Relaxed structures from a DFT study of PH3 adsorbed on bare Cu2O(111)

They can include metastable forms and reference structures, such as a clean host or a free molecule. Learned potentials proposed many of the starting structures, and made any amorphous part.

A slab (Cu64H3O32P), relaxed in r2SCAN+rVV10 with the first 48 atoms held:
100
Lattice="11.9648 0 0 -5.9824 10.3618 0 0 0 26" pbc="T T F"
O 3.5 1.739 5
O 9.482 1.739 5
O 0.509 6.92 5
O 6.491 6.92 5
Cu -1.04 2.603 5.627
Cu 4.942 2.603 5.627
Cu -4.031 7.784 5.627
Cu 1.951 7.784 5.627
Cu 3.378 0.077 5.687
Cu 9.361 0.077 5.687
Cu 2.124 2.662 5.716
Cu 8.107 2.662 5.716
Cu 0.387 5.258 5.687
Cu 6.369 5.258 5.687
Cu -0.867 7.843 5.716
Cu 5.116 7.843 5.716
O 0.505 3.472 6.111
O 6.487 3.472 6.111
O -2.486 8.653 6.111
O 3.496 8.653 6.111
Cu -2.011 4.684 6.224
Cu 3.971 4.684 6.224
Cu -5.002 9.865 6.224
Cu 0.98 9.865 6.224
O -0.15 0.395 7.472
O 5.833 0.395 7.472
O -3.141 5.576 7.472
O 2.841 5.576 7.472
Cu 0.05 3.676 7.914
Cu 6.032 3.676 7.914
Cu -2.941 8.857 7.914
Cu 3.041 8.857 7.914
Cu 1.334 1.229 8.211
Cu 4.325 1.218 8.158
Cu 7.316 1.229 8.211
Cu 10.307 1.218 8.158
Cu -1.658 6.41 8.211
Cu 1.334 6.399 8.158
Cu 4.325 6.41 8.211
Cu 7.316 6.399 8.158
Cu 2.772 3.872 8.253
Cu 8.754 3.872 8.253
Cu -0.219 9.053 8.253
Cu 5.763 9.053 8.253
O 2.842 2.11 8.836
O 8.824 2.11 8.836
O -0.149 7.291 8.836
O 5.833 7.291 8.836
O -0.254 3.8 9.738
O 5.744 3.794 9.739
O 2.732 8.908 9.741
O -3.231 9.011 9.739
Cu 7.246 4.729 10.306
Cu 1.246 9.871 10.286
Cu 4.24 9.855 10.271
Cu -0.254 2.083 10.439
Cu 5.768 2.077 10.441
Cu -1.724 4.731 10.361
Cu 2.758 7.186 10.435
Cu -3.212 7.291 10.429
Cu -4.717 9.898 10.408
Cu -1.733 9.87 10.426
Cu 1.257 4.61 10.454
Cu 4.247 4.612 10.453
Cu 8.777 1.769 10.661
Cu 2.773 2.01 10.662
Cu -0.207 7.093 10.665
Cu 5.825 7.052 10.67
O 11.692 0.348 11.057
O 5.764 0.351 11.091
O 2.757 5.47 11.148
O 8.741 5.562 11.062
Cu 8.633 4.149 12.327
O 8.784 1.189 12.45
Cu 5.434 9.42 12.406
O 2.719 1.957 12.499
O 5.915 6.657 12.493
O -0.292 6.834 12.502
Cu 0.233 9.56 12.523
Cu 2.721 0.128 12.742
Cu 1.076 2.749 12.779
Cu 4.392 2.678 12.802
Cu -0.431 5.028 12.844
Cu 7.316 7.827 12.794
Cu -1.744 7.94 12.78
Cu 10.149 2.346 12.907
Cu 6.063 4.85 12.861
Cu 2.716 4.967 12.944
Cu 7.344 2.228 12.95
Cu 4.339 7.419 13.047
Cu 2.822 9.779 12.985
Cu 1.319 7.513 13.057
O -3.23 8.794 13.344
O -0.464 3.355 13.513
O 5.956 3.188 13.557
O 2.853 8.139 13.767
P 2.772 4.653 15.048
H 2.745 3.33 15.533
H 3.882 5.138 15.772
H 1.736 5.204 15.831

A slab (Cu64H3O32P), relaxed in r2SCAN+rVV10 with the first 48 atoms held:
100
Lattice="11.9648 0 0 -5.9824 10.3618 0 0 0 26" pbc="T T F"
O 3.5 1.739 5
O 9.482 1.739 5
O 0.509 6.92 5
O 6.491 6.92 5
Cu -1.04 2.603 5.627
Cu 4.942 2.603 5.627
Cu -4.031 7.784 5.627
Cu 1.951 7.784 5.627
Cu 3.378 0.077 5.687
Cu 9.361 0.077 5.687
Cu 2.124 2.662 5.716
Cu 8.107 2.662 5.716
Cu 0.387 5.258 5.687
Cu 6.369 5.258 5.687
Cu -0.867 7.843 5.716
Cu 5.116 7.843 5.716
O 0.505 3.472 6.111
O 6.487 3.472 6.111
O -2.486 8.653 6.111
O 3.496 8.653 6.111
Cu -2.011 4.684 6.224
Cu 3.971 4.684 6.224
Cu -5.002 9.865 6.224
Cu 0.98 9.865 6.224
O -0.15 0.395 7.472
O 5.833 0.395 7.472
O -3.141 5.576 7.472
O 2.841 5.576 7.472
Cu 0.05 3.676 7.914
Cu 6.032 3.676 7.914
Cu -2.941 8.857 7.914
Cu 3.041 8.857 7.914
Cu 1.334 1.229 8.211
Cu 4.325 1.218 8.158
Cu 7.316 1.229 8.211
Cu 10.307 1.218 8.158
Cu -1.658 6.41 8.211
Cu 1.334 6.399 8.158
Cu 4.325 6.41 8.211
Cu 7.316 6.399 8.158
Cu 2.772 3.872 8.253
Cu 8.754 3.872 8.253
Cu -0.219 9.053 8.253
Cu 5.763 9.053 8.253
O 2.842 2.11 8.836
O 8.824 2.11 8.836
O -0.149 7.291 8.836
O 5.833 7.291 8.836
O -0.243 3.736 9.745
O 5.732 3.822 9.737
O -3.242 9.005 9.737
O 2.723 8.969 9.733
Cu -1.726 4.693 10.299
Cu 1.276 4.669 10.277
Cu 1.242 9.933 10.297
Cu -0.248 2.014 10.435
Cu 5.743 2.104 10.433
Cu 4.249 4.68 10.449
Cu 7.23 4.721 10.373
Cu -3.2 7.288 10.438
Cu 2.749 7.25 10.43
Cu 4.236 9.771 10.444
Cu -1.756 9.909 10.377
Cu -4.735 9.832 10.464
Cu 8.711 1.841 10.667
Cu 2.75 1.975 10.664
Cu -0.255 6.973 10.663
Cu 5.809 7.193 10.663
O 8.758 5.548 11.044
O 11.689 0.298 11.146
O 5.724 0.379 11.079
O 2.733 5.526 11.09
Cu -0.026 9.333 12.331
Cu 8.93 4.231 12.382
O 8.55 1.399 12.481
O 2.71 1.841 12.51
O -0.37 6.438 12.462
O 5.826 7.121 12.5
Cu 2.127 4.585 12.618
Cu 5.845 5.289 12.739
Cu 2.835 0.024 12.799
Cu 7.163 2.58 12.798
Cu 4.227 2.866 12.768
Cu 4.135 7.802 12.788
Cu -4.54 8.001 12.772
Cu -1.699 7.651 12.87
Cu 2.459 9.956 12.88
Cu -0.409 4.679 13.023
Cu 1.144 7.364 12.974
Cu 5.85 10.214 12.951
Cu 10.071 2.253 13.059
Cu 1.089 2.474 13.079
O 5.778 3.595 13.341
O -3.023 8.711 13.457
O 2.569 8.284 13.559
O -0.459 3.043 13.807
P 5.868 9.898 15.056
H 5.502 8.632 15.557
H -4.865 10.056 15.721
H 11.037 0.348 15.877

A slab (Cu64H3O32P), relaxed in r2SCAN+rVV10 with the first 48 atoms held:
100
Lattice="11.9648 0 0 -5.9824 10.3618 0 0 0 26" pbc="T T F"
O 3.5 1.739 5
O 9.482 1.739 5
O 0.509 6.92 5
O 6.491 6.92 5
Cu -1.04 2.603 5.627
Cu 4.942 2.603 5.627
Cu -4.031 7.784 5.627
Cu 1.951 7.784 5.627
Cu 3.378 0.077 5.687
Cu 9.361 0.077 5.687
Cu 2.124 2.662 5.716
Cu 8.107 2.662 5.716
Cu 0.387 5.258 5.687
Cu 6.369 5.258 5.687
Cu -0.867 7.843 5.716
Cu 5.116 7.843 5.716
O 0.505 3.472 6.111
O 6.487 3.472 6.111
O -2.486 8.653 6.111
O 3.496 8.653 6.111
Cu -2.011 4.684 6.224
Cu 3.971 4.684 6.224
Cu -5.002 9.865 6.224
Cu 0.98 9.865 6.224
O -0.15 0.395 7.472
O 5.833 0.395 7.472
O -3.141 5.576 7.472
O 2.841 5.576 7.472
Cu 0.05 3.676 7.914
Cu 6.032 3.676 7.914
Cu -2.941 8.857 7.914
Cu 3.041 8.857 7.914
Cu 1.334 1.229 8.211
Cu 4.325 1.218 8.158
Cu 7.316 1.229 8.211
Cu 10.307 1.218 8.158
Cu -1.658 6.41 8.211
Cu 1.334 6.399 8.158
Cu 4.325 6.41 8.211
Cu 7.316 6.399 8.158
Cu 2.772 3.872 8.253
Cu 8.754 3.872 8.253
Cu -0.219 9.053 8.253
Cu 5.763 9.053 8.253
O 2.842 2.11 8.836
O 8.824 2.11 8.836
O -0.149 7.291 8.836
O 5.833 7.291 8.836
O 5.741 3.733 9.745
O -0.254 3.823 9.737
O -3.259 8.972 9.734
O 2.744 8.996 9.738
Cu 4.257 4.69 10.298
Cu 7.256 4.673 10.276
Cu -4.741 9.933 10.302
Cu 5.738 2.01 10.434
Cu -0.244 2.104 10.431
Cu -1.736 4.685 10.446
Cu 1.247 4.714 10.377
Cu -3.237 7.255 10.434
Cu 2.784 7.278 10.438
Cu -1.746 9.778 10.439
Cu 4.228 9.904 10.372
Cu 1.249 9.82 10.465
Cu 2.731 1.849 10.668
Cu 8.734 1.955 10.663
Cu 5.732 6.972 10.663
Cu -0.183 7.186 10.662
O 2.775 5.539 11.047
O 5.713 0.293 11.142
O 11.704 0.38 11.077
O 8.712 5.53 11.089
Cu 5.933 9.33 12.329
Cu 2.969 4.225 12.387
O 2.569 1.411 12.481
O 8.698 1.795 12.509
O 5.631 6.428 12.46
O -0.176 7.109 12.498
Cu 8.143 4.537 12.598
Cu -0.163 5.279 12.744
Cu 1.175 2.585 12.794
Cu 10.203 2.836 12.773
Cu -1.851 7.807 12.812
Cu 1.428 7.975 12.764
Cu 2.821 10.346 12.831
Cu 4.287 7.627 12.87
Cu -3.545 9.965 12.86
Cu 5.588 4.666 13.014
Cu 7.13 7.374 12.973
Cu -0.179 10.206 12.952
Cu 4.101 2.244 13.063
Cu 7.086 2.447 13.074
O -0.22 3.584 13.344
O 2.949 8.664 13.461
O -3.419 8.304 13.568
O 5.543 3.031 13.8
P -0.333 9.947 15.059
H -1.594 9.618 15.599
H 0.455 8.952 15.672
H 5.981 0.681 15.886

A slab (Cu64H3O32P), relaxed in r2SCAN+rVV10 with the first 48 atoms held:
100
Lattice="11.9648 0 0 -5.9824 10.3618 0 0 0 26" pbc="T T F"
O 3.5 1.739 5
O 9.482 1.739 5
O 0.509 6.92 5
O 6.491 6.92 5
Cu -1.04 2.603 5.627
Cu 4.942 2.603 5.627
Cu -4.031 7.784 5.627
Cu 1.951 7.784 5.627
Cu 3.378 0.077 5.687
Cu 9.361 0.077 5.687
Cu 2.124 2.662 5.716
Cu 8.107 2.662 5.716
Cu 0.387 5.258 5.687
Cu 6.369 5.258 5.687
Cu -0.867 7.843 5.716
Cu 5.116 7.843 5.716
O 0.505 3.472 6.111
O 6.487 3.472 6.111
O -2.486 8.653 6.111
O 3.496 8.653 6.111
Cu -2.011 4.684 6.224
Cu 3.971 4.684 6.224
Cu -5.002 9.865 6.224
Cu 0.98 9.865 6.224
O -0.15 0.395 7.472
O 5.833 0.395 7.472
O -3.141 5.576 7.472
O 2.841 5.576 7.472
Cu 0.05 3.676 7.914
Cu 6.032 3.676 7.914
Cu -2.941 8.857 7.914
Cu 3.041 8.857 7.914
Cu 1.334 1.229 8.211
Cu 4.325 1.218 8.158
Cu 7.316 1.229 8.211
Cu 10.307 1.218 8.158
Cu -1.658 6.41 8.211
Cu 1.334 6.399 8.158
Cu 4.325 6.41 8.211
Cu 7.316 6.399 8.158
Cu 2.772 3.872 8.253
Cu 8.754 3.872 8.253
Cu -0.219 9.053 8.253
Cu 5.763 9.053 8.253
O 2.842 2.11 8.836
O 8.824 2.11 8.836
O -0.149 7.291 8.836
O 5.833 7.291 8.836
O -0.247 3.812 9.739
O 5.744 3.794 9.738
O 2.734 8.905 9.743
O -3.231 9.006 9.74
Cu 7.249 4.735 10.292
Cu 1.246 9.864 10.291
Cu 4.238 9.855 10.279
Cu -0.251 2.093 10.437
Cu 5.763 2.075 10.434
Cu -1.717 4.733 10.376
Cu 2.767 7.185 10.439
Cu -3.211 7.287 10.432
Cu -4.715 9.905 10.395
Cu -1.731 9.858 10.432
Cu 1.262 4.623 10.458
Cu 4.248 4.608 10.458
Cu 8.792 1.782 10.663
Cu 2.764 2.003 10.66
Cu 5.826 7.037 10.67
Cu -0.187 7.122 10.665
O 11.692 0.355 11.046
O 5.763 0.349 11.087
O 8.745 5.559 11.069
O 2.768 5.471 11.159
Cu 8.565 4.147 12.325
Cu 5.499 9.409 12.387
O 8.823 1.229 12.459
O 2.694 1.929 12.495
O 5.924 6.61 12.489
O -0.24 6.926 12.507
Cu 0.295 9.659 12.577
Cu 2.687 0.102 12.751
Cu 4.372 2.634 12.795
Cu 1.084 2.773 12.781
Cu -0.359 5.116 12.83
Cu 7.318 7.785 12.805
Cu -1.724 7.989 12.78
Cu 10.175 2.413 12.888
Cu 6.048 4.804 12.871
Cu 7.341 2.204 12.963
Cu 2.629 5.021 12.967
Cu 4.376 7.425 13.05
Cu 2.87 9.824 12.999
Cu 1.373 7.587 13.07
O -3.245 8.772 13.357
O -0.445 3.439 13.485
O 5.932 3.139 13.56
O 2.917 8.186 13.781
P 2.661 4.768 15.082
H 3.57 3.842 15.637
H 1.473 4.339 15.708
H 2.957 5.892 15.884
